Relaxed surfaces of Ca3Ir2 (R-3)

Miller indices refer to the conventional cell with roughly a = 8.7 Å, c = 16.3 Å. A slab's termination, or an adsorbate's site, needn't be the most stable one. Unless it was free, the lattice is the bulk crystal's, which may come from another functional.

A (10-11) slab (18 Ca and 12 Ir atoms, net moment 0.8 μB), relaxed in r2SCAN with the first 11 atoms held:
30
Lattice="7.4632 0 0 -2.2213 7.1249 0 0 0 28.0304" pbc="T T F"
Ca -0.988 3.384 11.646
Ir 4.372 1.308 11.841
Ir 3.89 3.595 12.948
Ca 1.788 1.519 13.142
Ca 1.717 5.526 13.585
Ca 5.453 1.479 14.445
Ca 5.564 5.353 14.783
Ir 0.126 3.277 14.876
Ir 2.968 0.22 15.627
Ca 3.02 3.268 15.862
Ir 3.073 6.317 16.097
Ca 1.99 4.289 7.197
Ca 0.475 0.385 7.699
Ir 3.479 6.047 8.699
Ca 4.806 1.713 8.863
Ir 5.512 4.653 8.881
Ir 0.031 3.289 8.994
Ca 0.594 6.222 9.939
Ir 1.494 1.614 10.004
Ca 2.964 3.87 10.491
Ca 4.567 6.822 11.137
Ir 5.934 3.323 16.901
Ca 0.51 1.181 16.962
Ca 0.606 5.1 17.322
Ca 4.413 1.098 18.057
Ca 4.054 5.059 18.531
Ir 2.136 2.733 18.937
Ca -0.5 3.193 19.813
Ir 1.566 5.007 19.927
Ca 2.159 0.195 20.424

A (10-11) slab (18 Ca and 12 Ir atoms, net moment 2.3 μB), relaxed in r2SCAN:
30
Lattice="7.4632 0 0 -2.2213 7.1249 0 0 0 27.7824" pbc="T T F"
Ir 5.964 1.931 7.739
Ca 4.095 0.004 7.767
Ca 3.888 3.638 8.22
Ca -2.02 7.11 8.844
Ca 0.262 3.63 9.245
Ir 2.409 1.543 9.627
Ir 3.015 5.688 10.016
Ca 5.293 1.602 10.51
Ir 5.314 4.795 10.618
Ir 0.671 1.629 11.469
Ca 0.482 6.571 11.466
Ca 2.823 3.461 11.826
Ca 4.357 6.478 12.708
Ca -0.992 3.408 13.186
Ir 4.368 1.293 13.353
Ir 3.895 3.609 14.43
Ca 1.792 1.494 14.597
Ca 1.684 5.549 15.074
Ca 5.439 1.442 15.957
Ir 0.128 3.273 16.314
Ca 5.559 5.457 16.317
Ir 2.948 0.108 17.164
Ca 2.969 3.3 17.272
Ir 3.026 6.34 17.767
Ir 5.853 3.359 18.156
Ca 0.537 1.273 18.538
Ca 0.598 4.918 18.938
Ca 4.374 1.265 19.562
Ir 2.298 2.972 20.043
Ca 4.168 4.899 20.015

A (01-15) slab (36 Ca and 24 Ir atoms, net moment 1.2 μB), relaxed in r2SCAN with the first 28 atoms held:
60
Lattice="8.8454 0 0 4.4227 13.8788 0 0 0 28.3363" pbc="T T F"
Ca 10.082 5.568 11.815
Ca 7.799 11.304 11.967
Ir 10.554 12.595 11.963
Ir 3.644 3.723 12.055
Ca 6.563 3.901 12.525
Ca 4.423 12.141 12.601
Ca 4.423 1.093 12.731
Ca 4.423 6.617 12.666
Ca 11.128 9.333 12.807
Ir 5.201 9.511 13.277
Ir 7.137 0.639 13.37
Ca 1.046 1.931 13.365
Ca 7.609 7.667 13.518
Ir 6.91 13.278 13.899
Ir 10.781 6.789 14.438
Ca 10.082 12.399 14.819
Ca 3.377 4.257 14.971
Ir 6.131 5.548 14.966
Ir 3.644 10.555 15.059
Ca 6.563 10.733 15.529
Ca 8.845 5.094 15.605
Ca 4.423 7.925 15.735
Ca 4.423 13.449 15.67
Ca 6.705 2.287 15.811
Ir 9.624 2.464 16.281
Ir 7.137 7.471 16.374
Ca 9.891 8.762 16.369
Ca 3.186 0.62 16.522
Ca 3.512 8.056 7.637
Ir 6.149 7.182 8.605
Ca 7.805 4.791 8.943
Ir 10.523 6.328 9.092
Ca 8.557 8.466 9.221
Ca 4.981 12.294 9.186
Ca 4.305 5.271 9.528
Ca 8.995 13.512 9.663
Ca 2.301 2.359 9.875
Ir 11.194 8.456 10.127
Ir 5.147 2.624 10.292
Ir 11.184 10.883 10.334
Ca 5.12 9.028 10.5
Ca 7.61 1.047 10.66
Ir 6.816 6.559 10.915
Ir 6.366 13.714 11.26
Ir 2.48 6.352 17.076
Ir 10.875 13.507 17.421
Ca 5.658 5.141 17.677
Ca 3.726 11.038 17.837
Ir 8.121 3.564 18.045
Ir 6.507 9.183 18.002
Ir 6.496 11.611 18.21
Ca 2.121 3.829 18.461
Ca 8.696 6.555 18.674
Ca 8.963 0.917 18.808
Ca 9.134 11.6 19.115
Ca 3.865 7.772 19.151
Ir 7.167 13.738 19.245
Ca 5.464 1.396 19.394
Ir 11.542 12.884 19.731
Ca 5.333 12.01 20.7

A (0001) slab (36 Ca and 24 Ir atoms, net moment 0.9 μB), relaxed in r2SCAN with the first 16 atoms held:
60
Lattice="8.8454 0 0 0 15.3207 0 0 0 25.9046" pbc="T T F"
Ca 4.423 2.553 12.041
Ca 0 10.214 12.041
Ir 2.487 0.537 12.45
Ir 7.137 1.886 12.45
Ir 3.644 5.238 12.45
Ir 6.91 8.197 12.45
Ir 2.714 9.546 12.45
Ir 8.067 12.898 12.45
Ca 1.046 3.075 12.952
Ca 6.563 5.217 12.952
Ca 1.237 7.029 12.952
Ca 5.469 10.735 12.952
Ca 2.14 12.877 12.952
Ca 5.659 14.689 12.952
Ca 0 0 14.147
Ca 4.423 7.66 14.147
Ca 6.544 0.1 7.676
Ca 1.298 1.842 7.68
Ca 1.029 13.309 7.668
Ca 4.553 2.789 8.838
Ca 8.765 10.08 8.79
Ca 3.307 10.789 9.832
Ca 2.277 5.145 9.971
Ca 7.664 6.992 10.014
Ca 6.73 12.663 10.05
Ca 3.395 14.823 9.988
Ca 7.75 3.186 10.068
Ir 0.896 12.555 10.242
Ir 6.103 0.648 10.293
Ir 1.958 2.145 10.281
Ir 6.392 9.735 10.415
Ir 5.338 4.953 10.477
Ir 1.683 8.379 10.466
Ca 4.451 7.65 10.748
Ca 0.037 15.292 10.81
Ir 2.404 10.195 14.733
Ca 7.764 7.96 14.959
Ca 6.309 2.324 15.098
Ca 8.272 11.772 15.201
Ca 2.869 0.86 15.377
Ca 3.111 5.021 15.395
Ir 4.251 11.495 15.623
Ir 4.701 13.85 15.592
Ir 0.123 3.816 15.675
Ir 1.675 8.092 15.764
Ir 5.997 9.96 16.316
Ir 6.557 15.112 16.401
Ir 0.692 6.006 16.507
Ir 8.685 1.587 16.606
Ir 5.812 7.549 16.835
Ir 8.814 14.3 16.954
Ca 2.389 12.971 17.267
Ca 6.927 5.054 17.359
Ca 3.56 9.011 17.592
Ca 6.334 12.482 17.79
Ir 1.775 0.562 17.951
Ca 8.29 8.442 17.985
Ca 1.531 3.447 18.221
Ca 4.577 0.64 18.297
Ca 8.336 0.26 19.356

A (11-20) slab (54 Ca and 36 Ir atoms, net moment 1.8 μB), relaxed in r2SCAN with the first 36 atoms held:
90
Lattice="7.4632 0 0 1.4222 22.3443 0 0 0 28.2881" pbc="T T F"
Ca 7.252 3.303 11.933
Ca 2.221 5.586 11.933
Ca 4.654 7.869 11.933
Ca 4.232 14.476 11.933
Ca 6.664 16.758 11.933
Ca 1.633 19.041 11.933
Ir 5.116 4.981 12.711
Ir 2.096 16.153 12.711
Ca 3.454 2.526 12.979
Ca 7.897 13.698 12.979
Ca 3.139 10.815 13.169
Ca 7.582 21.987 13.169
Ir 2.168 8.122 13.641
Ir 6.611 19.294 13.641
Ir 0.87 1.553 13.868
Ir 5.313 12.725 13.868
Ca 7.141 6.55 14.073
Ca 4.121 17.722 14.073
Ca 6.986 10.208 14.215
Ca 3.965 21.38 14.215
Ir 1.351 4.034 14.42
Ir 5.794 15.206 14.42
Ir 4.496 8.636 14.647
Ir 1.475 19.808 14.647
Ca 3.525 5.943 15.119
Ca 7.968 17.115 15.119
Ca 6.23 3.06 15.309
Ca 3.21 14.232 15.309
Ir 4.568 0.605 15.577
Ir 1.548 11.778 15.577
Ca 0 0 16.355
Ca 2.433 2.283 16.355
Ca 2.01 8.89 16.355
Ca 4.443 11.172 16.355
Ca 6.875 13.455 16.355
Ca 6.453 20.062 16.355
Ca 5.62 11.732 7.33
Ca 0.922 0.58 7.665
Ca 6.074 20.044 7.662
Ca 2.641 18.598 8.466
Ca 5.39 7.846 8.608
Ir 1.885 9.532 8.582
Ca 0.774 5.025 8.78
Ca 5.437 16.096 8.769
Ir 6.952 10.041 9.056
Ca 1.498 12.215 9.162
Ir 3.577 21.055 9.187
Ir 7.226 2.332 9.359
Ir 3.989 10.368 9.395
Ca 4.677 0.681 9.476
Ir 4.479 12.787 9.492
Ir 7.382 18.464 9.469
Ir 8.451 20.726 9.496
Ca 4.784 4.151 9.74
Ca 1.522 15.68 9.836
Ir 2.172 2.913 10.01
Ir 6.613 13.958 9.983
Ir 6.567 6.078 10.891
Ca 0.914 8.467 10.951
Ir 3.697 17.163 10.971
Ca 5.328 19.669 11.004
Ca 1.243 0.46 11.091
Ca 6.042 11.46 11.319
Ca 5.064 16.471 16.97
Ca 0.979 5.126 17.197
Ca 5.779 8.261 17.284
Ir 7.41 10.768 17.317
Ca 2.73 19.463 17.337
Ir 4.54 21.852 17.397
Ir 7.513 2.673 18.278
Ir 4.494 13.973 18.306
Ca 4.9 1.435 18.548
Ca 2.122 12.25 18.452
Ca 5.007 4.905 18.812
Ir 2.656 7.205 18.792
Ir 3.725 9.466 18.819
Ir 6.627 15.143 18.796
Ir 2.459 3.254 18.929
Ir 7.118 17.563 18.893
Ir 7.529 6.875 19.101
Ca 2.145 15.715 19.126
Ir 4.155 17.889 19.232
Ca 1.447 0.561 19.508
Ca 5.669 11.834 19.519
Ir 1.759 18.399 19.706
Ca 5.716 20.084 19.68
Ca 1.003 9.332 19.822
Ca 1.299 5.007 20.623
Ca 5.033 7.886 20.626
Ca 5.486 16.198 20.958

A (10-10) slab (45 Ca and 30 Ir atoms, net moment 6.1 μB), relaxed in r2SCAN:
75
Lattice="8.8454 0 0 0 16.3268 0 0 0 26.5696" pbc="T T F"
Ca 3.824 3.777 6.95
Ca 5.386 0.764 7.698
Ca 8.489 5.466 7.817
Ca 0.366 8.799 7.936
Ca 0.052 1.971 7.955
Ir 2.418 6.167 8.088
Ca 6.364 11.753 8.243
Ir 3.581 12.286 8.239
Ca 2.324 14.971 8.333
Ir 6.398 3.488 8.444
Ir 5.024 14.358 8.436
Ir 6.505 8.669 8.602
Ca 5.268 6.213 8.739
Ir 2.693 1.647 8.819
Ca 3.658 9.401 8.787
Ir 1.965 3.987 9.098
Ir 6.983 1.596 10.028
Ca 7.628 15.064 10.029
Ca 1.127 11.973 10.147
Ir 7.909 7.334 10.198
Ca 4.414 3.225 10.627
Ir 0.844 9.076 10.692
Ca 2.094 6.56 10.805
Ca 4.42 12.936 10.827
Ca 4.421 16.199 10.795
Ca 7.87 4.287 10.902
Ca 6.74 9.821 11.096
Ir 1.876 14.648 11.234
Ca 1.258 1.224 11.262
Ir 7.181 12.672 11.446
Ca 3.141 9.669 12.61
Ca 5.496 6.658 12.688
Ir 2.429 12.612 12.703
Ir 6.135 14.669 12.734
Ca 6.622 1.246 12.917
Ir 3.718 1.695 13.172
Ca 8.814 7.539 13.217
Ca 0 10.885 13.285
Ir 5.127 3.747 13.398
Ca 0.031 14.23 13.353
Ca 2.223 4.196 13.652
Ir 2.71 7.1 13.836
Ir 6.416 9.157 13.867
Ca 3.35 15.111 13.882
Ca 5.704 12.101 13.96
Ir 1.664 9.097 15.124
Ca 7.587 4.218 15.307
Ir 6.969 7.121 15.336
Ca 2.105 11.948 15.473
Ca 0.975 1.156 15.668
Ca 4.425 8.833 15.743
Ca 4.425 5.57 15.775
Ca 6.752 15.209 15.765
Ca 4.432 2.217 15.943
Ir 8.002 12.693 15.878
Ca 7.718 9.796 16.423
Ir 0.937 14.435 16.372
Ir 1.863 3.846 16.541
Ca 1.217 6.705 16.541
Ir 6.88 1.455 17.471
Ir 6.152 3.795 17.751
Ca 5.188 12.368 17.782
Ca 3.577 15.556 17.831
Ir 2.34 13.1 17.968
Ir 2.447 1.954 18.125
Ir 3.822 7.411 18.134
Ca 6.521 6.798 18.237
Ir 5.264 9.483 18.331
Ca 2.481 10.016 18.327
Ir 6.427 15.602 18.481
Ca 8.793 3.471 18.615
Ca 8.48 12.97 18.633
Ca 0.356 16.303 18.752
Ca 3.459 4.678 18.871
Ca 5.021 1.665 19.619

A (3-1-24) slab (45 Ca and 30 Ir atoms, net moment 4.9 μB), relaxed in r2SCAN with the first 23 atoms held:
75
Lattice="7.4632 0 0 -3.0205 20.9232 0 0 0 25.8561" pbc="T T F"
Ca -2.103 15.191 10.925
Ca 4.232 11.469 10.998
Ca 1.744 13.982 10.97
Ir -0.852 20.076 11.261
Ir 1.475 19.5 12.233
Ca 1.899 4.671 12.524
Ca -0.588 7.184 12.496
Ca 5.746 3.462 12.57
Ca 3.21 8.484 12.595
Ir 2.096 11.706 12.832
Ir 5.794 9.756 12.943
Ca -0.799 12.688 12.928
Ir 0.071 15.62 12.913
Ir 3.769 13.669 13.024
Ca 3.139 0.99 13.286
Ca 2.655 16.891 13.261
Ca 3.965 20.704 13.332
Ca -1.01 18.191 13.36
Ir 4.39 5.875 13.623
Ir -0.746 5.299 14.595
Ca 0.504 10.184 14.931
Ca 4.121 11.393 14.886
Ca 1.633 13.906 14.858
Ca -0.385 19.053 7.081
Ca -0.852 14.799 7.594
Ir 4.374 6.049 7.658
Ca 3.239 15.902 7.842
Ca 5.65 10.875 8.047
Ca 1.926 12.264 8.021
Ir 4.114 19.248 7.99
Ca 5.556 3.643 8.212
Ca 2.125 4.579 8.511
Ir -1.96 17.238 8.539
Ca -0.753 7.218 8.648
Ca 3.069 8.213 8.656
Ir 2.78 1.614 8.76
Ir 4.369 13.409 8.843
Ir -1.664 20.622 9.009
Ir -0.623 12.801 9.582
Ca 4.867 0.085 9.806
Ir 3.951 2.892 10.424
Ir -0.201 4.833 10.371
Ca 0.359 17.53 10.357
Ca 0.756 2.057 10.541
Ca 4.389 5.892 10.54
Ir 5.278 8.954 10.497
Ir 1.445 6.75 10.592
Ca 4.099 18.622 10.656
Ca 0.434 10.203 10.856
Ca -2.032 15.173 15
Ca 1.766 6.753 15.2
Ca 0.666 2.395 15.315
Ir 4.42 18.625 15.264
Ca 1.476 19.484 15.317
Ir 4.934 1.56 15.432
Ir 0.587 16.421 15.36
Ca 5.506 7.845 15.499
Ir -1.397 20.542 15.485
Ca 4.019 4.367 16.05
Ir -0.975 12.574 16.274
Ir 0.066 4.753 16.847
Ir 1.496 11.967 17.014
Ir 6.105 2.839 17.096
Ca 2.796 17.163 17.2
Ca -0.845 18.157 17.208
Ir 0.362 8.138 17.317
Ca 3.74 20.797 17.345
Ca 3.329 0.809 17.644
Ca 3.939 13.111 17.835
Ca 0.215 14.5 17.809
Ir 1.751 6.128 17.866
Ca 2.625 9.473 18.014
Ir 1.491 19.326 18.198
Ca -0.747 10.576 18.262
Ca 6.25 6.323 18.775
